Relaxed structures from a DFT study of H2 adsorbed on fluorinated bixbyite In2O3(111), with 10.1 F per nm²

They can include metastable forms and reference structures, such as a clean host or a free molecule. Learned potentials proposed many of the starting structures, and made any amorphous part.

A slab (F18H2In48O63), relaxed in r2SCAN+rVV10 with the first 40 atoms held:
131
Lattice="14.3236 0 0 -7.1618 12.4046 0 0 0 26" pbc="T T F"
O -0.072 6.263 5
O 1.769 9.211 5
O -1.705 9.331 5
O 3.417 6.011 5.369
O -3.668 6.436 5.37
O 0.243 12.359 5.369
O 10.505 0.03 5.508
O 8.788 2.981 5.468
O 1.933 3.287 5.507
O 5.347 3.3 5.468
O 7.343 6.12 5.468
O 9.039 9.083 5.508
In -0.003 8.268 5.784
In 6.966 1.944 5.857
In 9.152 5.06 5.857
In 5.36 5.396 5.857
In -1.804 5.543 5.966
In 3.259 8.071 5.965
In -1.462 11.191 5.966
In 10.611 2.016 6.104
In 3.6 2.203 6.105
In 1.517 5.307 6.093
In 7.268 8.181 6.105
In -3.327 8.433 6.094
In 1.802 11.065 6.093
In 0.326 2.225 6.333
In -5.4 11.005 6.333
In 5.066 11.575 6.333
O 1.904 0.682 6.372
O 12.775 1.308 6.37
O 6.798 10.41 6.373
O 5.116 0.781 6.595
O 11.085 4.04 6.595
O 5.277 7.579 6.595
O -0.346 4.232 6.854
O 3.665 9.989 6.854
O -3.326 10.585 6.854
O 1.596 7.308 7.069
O -1.633 7.364 7.07
O 0.03 10.133 7.069
O 7.239 2.197 7.92
O 5.429 5.049 7.937
O 8.792 5.143 7.923
O 10.557 1.808 8.213
O 3.435 2.371 8.217
O 7.462 8.172 8.236
O 1.906 4.914 8.362
O -3.932 8.281 8.355
O 1.98 11.611 8.351
O 0.316 1.998 8.506
O -5.605 11.146 8.489
O 5.313 11.677 8.468
In 5.356 1.285 8.74
In 12.587 1.348 8.786
In 10.511 4.028 8.76
In 5.611 7.084 8.81
In 6.87 10.195 8.832
In 2.058 0.841 8.865
In 7.152 4.071 8.956
In 0.012 4.186 8.989
In -3.585 10.282 8.979
In 3.562 10.324 8.975
In 8.737 1.15 9.101
In 3.772 4.294 9.131
In 8.923 6.933 9.145
In 1.764 6.992 9.118
In -2.075 7.382 9.12
In 0.254 10.482 9.14
O 5.19 9.05 9.525
O -3.227 12.32 9.497
O -1.94 3.399 9.553
O -0.282 6.328 9.589
O -1.585 9.471 9.567
O 6.851 0.108 9.668
O 3.797 6.479 9.743
O 1.823 9.056 9.728
O 10.785 5.91 9.766
O 5.469 3.087 9.906
O 8.912 3.221 9.939
O 7.079 5.889 9.975
O 12.787 0.937 10.89
O 1.828 0.855 10.991
O 7.193 10.464 10.954
O 3.735 10.785 11.047
O 0.166 4.056 11.14
O -3.821 10.157 11.144
O 9.087 0.818 11.17
O 3.284 4.155 11.204
O 8.813 7.532 11.193
F 1.69 6.49 11.32
O -2.041 7.455 11.489
O 0.17 10.571 11.525
F 5.802 7.391 11.611
In -1.581 2.952 11.685
In -1.695 9.47 11.737
In -3.617 12.236 11.697
In 0.122 0.024 11.837
In -0.372 6.177 11.783
In 5.341 9.492 11.759
In 7.143 0.215 11.86
In 3.771 6.391 11.924
In 2.001 9.579 11.917
O 5.218 1.029 12.034
In 4.928 3.067 11.982
F 7.046 3.541 12.011
In 10.519 6.448 11.962
In 10.923 0.181 12.084
In 9.13 2.893 12.062
In 7.4 5.926 12.073
In 8.774 9.367 12.179
F -2.162 4.954 12.349
O 9.252 4.93 12.411
F 0.242 8.189 12.532
O 3.595 8.406 12.45
O 11.044 2.208 12.621
In 1.692 3.751 12.552
F 5.348 5.129 12.632
F 0.103 2.05 12.923
F -2.173 11.011 13.015
F -5.413 11.438 13.001
F 5.568 11.673 12.977
F 3.127 2.428 13.242
F -4.039 8.253 13.247
F 6.933 9.273 13.195
F 2.396 11.297 13.22
F 7.896 1.547 13.33
F 0.283 5.114 13.473
F 2.842 5.322 13.492
F 7.49 6.694 13.875
H 5.958 2.805 14.27
H 5.299 3.105 14.469

A slab (F18H2In48O63), relaxed in r2SCAN+rVV10 with the first 40 atoms held:
131
Lattice="14.3236 0 0 -7.1618 12.4046 0 0 0 26" pbc="T T F"
O -0.072 6.263 5
O 1.769 9.211 5
O -1.705 9.331 5
O 3.417 6.011 5.369
O -3.668 6.436 5.37
O 0.243 12.359 5.369
O 10.505 0.03 5.508
O 8.788 2.981 5.468
O 1.933 3.287 5.507
O 5.347 3.3 5.468
O 7.343 6.12 5.468
O 9.039 9.083 5.508
In -0.003 8.268 5.784
In 6.966 1.944 5.857
In 9.152 5.06 5.857
In 5.36 5.396 5.857
In -1.804 5.543 5.966
In 3.259 8.071 5.965
In -1.462 11.191 5.966
In 10.611 2.016 6.104
In 3.6 2.203 6.105
In 1.517 5.307 6.093
In 7.268 8.181 6.105
In -3.327 8.433 6.094
In 1.802 11.065 6.093
In 0.326 2.225 6.333
In -5.4 11.005 6.333
In 5.066 11.575 6.333
O 1.904 0.682 6.372
O 12.775 1.308 6.37
O 6.798 10.41 6.373
O 5.116 0.781 6.595
O 11.085 4.04 6.595
O 5.277 7.579 6.595
O -0.346 4.232 6.854
O 3.665 9.989 6.854
O -3.326 10.585 6.854
O 1.596 7.308 7.069
O -1.633 7.364 7.07
O 0.03 10.133 7.069
O 7.239 2.197 7.92
O 5.429 5.049 7.937
O 8.792 5.143 7.923
O 10.558 1.808 8.213
O 3.435 2.371 8.217
O 7.462 8.172 8.236
O 1.906 4.914 8.362
O -3.932 8.281 8.355
O 1.98 11.611 8.35
O 0.316 1.998 8.506
O -5.605 11.146 8.489
O 5.313 11.677 8.468
In 5.356 1.285 8.74
In 12.587 1.348 8.786
In 10.511 4.028 8.76
In 5.612 7.084 8.81
In 6.87 10.195 8.832
In 2.058 0.841 8.865
In 7.152 4.071 8.956
In 0.012 4.186 8.989
In -3.585 10.282 8.979
In 3.562 10.324 8.975
In 8.737 1.15 9.1
In 3.773 4.294 9.131
In 8.923 6.933 9.146
In 1.764 6.992 9.118
In -2.075 7.382 9.12
In 0.254 10.482 9.14
O 5.19 9.049 9.525
O -3.227 12.321 9.497
O -1.94 3.399 9.553
O -0.282 6.327 9.589
O -1.585 9.471 9.566
O 6.851 0.108 9.667
O 3.797 6.479 9.743
O 1.823 9.056 9.728
O 10.785 5.909 9.766
O 5.469 3.087 9.906
O 8.912 3.221 9.939
O 7.079 5.889 9.975
O 12.788 0.937 10.89
O 1.828 0.854 10.991
O 7.193 10.464 10.955
O 3.735 10.784 11.047
O 0.166 4.056 11.14
O -3.821 10.157 11.144
O 9.088 0.818 11.169
O 3.285 4.157 11.204
O 8.814 7.532 11.193
F 1.69 6.49 11.32
O -2.041 7.455 11.489
O 0.17 10.571 11.524
F 5.801 7.39 11.612
In -1.58 2.951 11.685
In -1.696 9.47 11.737
In -3.617 12.236 11.698
In 0.122 0.024 11.837
In -0.372 6.177 11.783
In 5.341 9.492 11.759
In 7.144 0.215 11.86
In 3.771 6.391 11.924
In 2.001 9.579 11.917
O 5.219 1.029 12.036
In 4.928 3.067 11.982
F 7.046 3.538 12.012
In 10.519 6.448 11.962
In 10.923 0.18 12.085
In 9.13 2.893 12.062
In 7.4 5.925 12.074
In 8.774 9.366 12.179
F -2.162 4.954 12.349
O 9.252 4.929 12.411
F 0.242 8.189 12.532
O 3.595 8.406 12.45
O 11.044 2.208 12.62
In 1.692 3.751 12.553
F 5.349 5.127 12.634
F 0.102 2.049 12.923
F -2.174 11.01 13.016
F -5.413 11.437 13.001
F 5.567 11.672 12.977
F 3.126 2.427 13.238
F -4.038 8.253 13.247
F 6.933 9.273 13.195
F 2.395 11.297 13.22
F 7.901 1.543 13.331
F 0.283 5.115 13.473
F 2.842 5.322 13.493
F 7.492 6.695 13.874
H 5.943 2.75 14.279
H 5.329 3.133 14.477

A slab (F18H2In48O63), relaxed in r2SCAN+rVV10 with the first 40 atoms held:
131
Lattice="14.3236 0 0 -7.1618 12.4046 0 0 0 26" pbc="T T F"
O -0.072 6.263 5
O 1.769 9.211 5
O -1.705 9.331 5
O 3.417 6.011 5.369
O -3.668 6.436 5.37
O 0.243 12.359 5.369
O 10.505 0.03 5.508
O 8.788 2.981 5.468
O 1.933 3.287 5.507
O 5.347 3.3 5.468
O 7.343 6.12 5.468
O 9.039 9.083 5.508
In -0.003 8.268 5.784
In 6.966 1.944 5.857
In 9.152 5.06 5.857
In 5.36 5.396 5.857
In -1.804 5.543 5.966
In 3.259 8.071 5.965
In -1.462 11.191 5.966
In 10.611 2.016 6.104
In 3.6 2.203 6.105
In 1.517 5.307 6.093
In 7.268 8.181 6.105
In -3.327 8.433 6.094
In 1.802 11.065 6.093
In 0.326 2.225 6.333
In -5.4 11.005 6.333
In 5.066 11.575 6.333
O 1.904 0.682 6.372
O 12.775 1.308 6.37
O 6.798 10.41 6.373
O 5.116 0.781 6.595
O 11.085 4.04 6.595
O 5.277 7.579 6.595
O -0.346 4.232 6.854
O 3.665 9.989 6.854
O -3.326 10.585 6.854
O 1.596 7.308 7.069
O -1.633 7.364 7.07
O 0.03 10.133 7.069
O 7.239 2.196 7.92
O 5.43 5.048 7.937
O 8.792 5.143 7.924
O 10.557 1.809 8.212
O 3.435 2.371 8.217
O 7.462 8.171 8.236
O 1.98 11.611 8.35
O 1.906 4.914 8.362
O -3.932 8.282 8.357
O 0.316 1.998 8.506
O -5.604 11.145 8.489
O 5.313 11.677 8.468
In 5.357 1.284 8.738
In 12.586 1.348 8.786
In 10.51 4.028 8.76
In 5.611 7.084 8.81
In 6.87 10.195 8.832
In 2.058 0.841 8.864
In 7.153 4.07 8.956
In 0.011 4.186 8.988
In -3.583 10.284 8.979
In 3.563 10.324 8.975
In 8.737 1.151 9.1
In 3.772 4.293 9.13
In 8.922 6.933 9.146
In 1.763 6.992 9.117
In -2.075 7.383 9.12
In 0.255 10.483 9.14
O 5.19 9.049 9.525
O -3.225 12.322 9.5
O -1.941 3.399 9.553
O -0.283 6.328 9.589
O -1.584 9.472 9.567
O 6.85 0.109 9.67
O 3.796 6.478 9.743
O 1.823 9.056 9.728
O 10.784 5.91 9.766
O 5.469 3.086 9.906
O 8.911 3.222 9.942
O 7.08 5.888 9.975
O 12.786 0.936 10.889
O 1.826 0.851 10.988
O 7.193 10.463 10.955
O 3.737 10.782 11.047
O 0.164 4.055 11.139
O -3.819 10.16 11.144
O 9.092 0.815 11.165
O 3.281 4.152 11.202
O 8.81 7.53 11.196
F 1.689 6.49 11.32
O -2.041 7.456 11.49
O 0.171 10.572 11.526
F 5.799 7.387 11.609
In -1.583 2.951 11.684
In -1.693 9.471 11.737
In -3.616 12.24 11.7
In 0.121 0.024 11.836
In -0.372 6.176 11.783
In 5.342 9.489 11.759
In 7.148 0.217 11.862
In 3.768 6.39 11.924
In 2.002 9.579 11.917
In 4.925 3.066 11.979
F 7.044 3.536 12.02
In 10.52 6.447 11.96
In 10.924 0.179 12.084
O 5.223 1.03 12.054
In 9.129 2.892 12.066
In 7.399 5.925 12.074
In 8.777 9.371 12.173
F -2.162 4.955 12.349
O 9.252 4.931 12.412
F 0.242 8.189 12.532
O 3.595 8.405 12.451
O 11.044 2.207 12.621
In 1.69 3.746 12.551
F 5.343 5.124 12.627
F 0.099 2.048 12.922
F -2.177 11.007 13.018
F -5.413 11.439 13.001
F 5.57 11.666 12.976
F 3.111 2.401 13.221
F -4.046 8.248 13.249
F 6.94 9.255 13.191
F 2.398 11.295 13.22
F 7.919 1.535 13.329
F 0.283 5.112 13.472
F 2.841 5.314 13.49
F 7.437 6.64 13.898
H 5.469 2.657 14.393
H 5.6 3.394 14.425

A slab (F18H2In48O63), relaxed in r2SCAN+rVV10 with the first 40 atoms held:
131
Lattice="14.3236 0 0 -7.1618 12.4046 0 0 0 26" pbc="T T F"
O -0.072 6.263 5
O 1.769 9.211 5
O -1.705 9.331 5
O 3.417 6.011 5.369
O -3.668 6.436 5.37
O 0.243 12.359 5.369
O 10.505 0.03 5.508
O 8.788 2.981 5.468
O 1.933 3.287 5.507
O 5.347 3.3 5.468
O 7.343 6.12 5.468
O 9.039 9.083 5.508
In -0.003 8.268 5.784
In 6.966 1.944 5.857
In 9.152 5.06 5.857
In 5.36 5.396 5.857
In -1.804 5.543 5.966
In 3.259 8.071 5.965
In -1.462 11.191 5.966
In 10.611 2.016 6.104
In 3.6 2.203 6.105
In 1.517 5.307 6.093
In 7.268 8.181 6.105
In -3.327 8.433 6.094
In 1.802 11.065 6.093
In 0.326 2.225 6.333
In -5.4 11.005 6.333
In 5.066 11.575 6.333
O 1.904 0.682 6.372
O 12.775 1.308 6.37
O 6.798 10.41 6.373
O 5.116 0.781 6.595
O 11.085 4.04 6.595
O 5.277 7.579 6.595
O -0.346 4.232 6.854
O 3.665 9.989 6.854
O -3.326 10.585 6.854
O 1.596 7.308 7.069
O -1.633 7.364 7.07
O 0.03 10.133 7.069
O 7.239 2.197 7.919
O 5.428 5.05 7.936
O 8.791 5.144 7.923
O 10.559 1.811 8.214
O 3.433 2.371 8.218
O 7.461 8.17 8.237
O 1.98 11.613 8.348
O 1.903 4.915 8.361
O -3.933 8.281 8.355
O 0.318 1.997 8.508
O -5.604 11.145 8.489
O 5.314 11.676 8.468
In 5.357 1.282 8.736
In 12.588 1.347 8.787
In 10.51 4.026 8.763
In 5.61 7.084 8.809
In 6.871 10.194 8.833
In 2.06 0.84 8.868
In 7.153 4.072 8.95
In 0.015 4.183 8.995
In -3.584 10.281 8.98
In 3.563 10.325 8.975
In 8.738 1.152 9.1
In 3.766 4.298 9.128
In 8.922 6.932 9.147
In 1.761 6.995 9.117
In -2.078 7.381 9.119
In 0.254 10.486 9.141
O 5.191 9.047 9.527
O -3.223 12.32 9.498
O -1.936 3.399 9.556
O -0.284 6.324 9.587
O -1.583 9.471 9.565
O 6.852 0.112 9.67
O 3.795 6.479 9.74
O 1.823 9.059 9.725
O 10.782 5.907 9.765
O 5.465 3.092 9.894
O 8.907 3.222 9.943
O 7.073 5.884 9.979
O 12.793 0.936 10.889
O 1.835 0.847 10.995
O 7.195 10.459 10.954
O 3.739 10.784 11.046
O -3.818 10.154 11.146
O 9.096 0.815 11.164
O 0.174 4.056 11.158
O 3.267 4.169 11.207
O 8.809 7.528 11.193
F 1.685 6.516 11.319
O -2.049 7.455 11.481
O 0.174 10.576 11.52
F 5.793 7.378 11.621
In -1.576 2.95 11.686
In -1.688 9.467 11.736
In -3.608 12.232 11.699
In 0.125 0.019 11.836
In -0.378 6.181 11.776
In 5.341 9.487 11.759
In 7.152 0.218 11.867
In 3.767 6.388 11.922
In 2.002 9.581 11.915
O 5.227 1.034 12.041
In 4.917 3.066 11.951
F 7.032 3.515 12.04
In 10.514 6.443 11.961
In 10.927 0.179 12.085
In 9.129 2.886 12.068
In 7.392 5.916 12.078
In 8.775 9.363 12.18
F -2.169 4.953 12.344
O 9.244 4.924 12.408
O 3.593 8.405 12.449
F 0.224 8.202 12.532
O 11.049 2.207 12.621
In 1.691 3.757 12.596
F 5.339 5.107 12.651
F 0.107 2.038 12.925
F -2.169 11.011 13.013
F -5.411 11.433 13.004
F 5.571 11.669 12.977
F 3.177 2.44 13.233
F -4.042 8.245 13.249
F 6.932 9.268 13.193
F 2.401 11.294 13.219
F 7.933 1.524 13.336
F 0.267 5.155 13.478
F 2.827 5.35 13.499
F 7.497 6.698 13.872
H 1.637 3.067 15.088
H 1.266 3.716 15.134
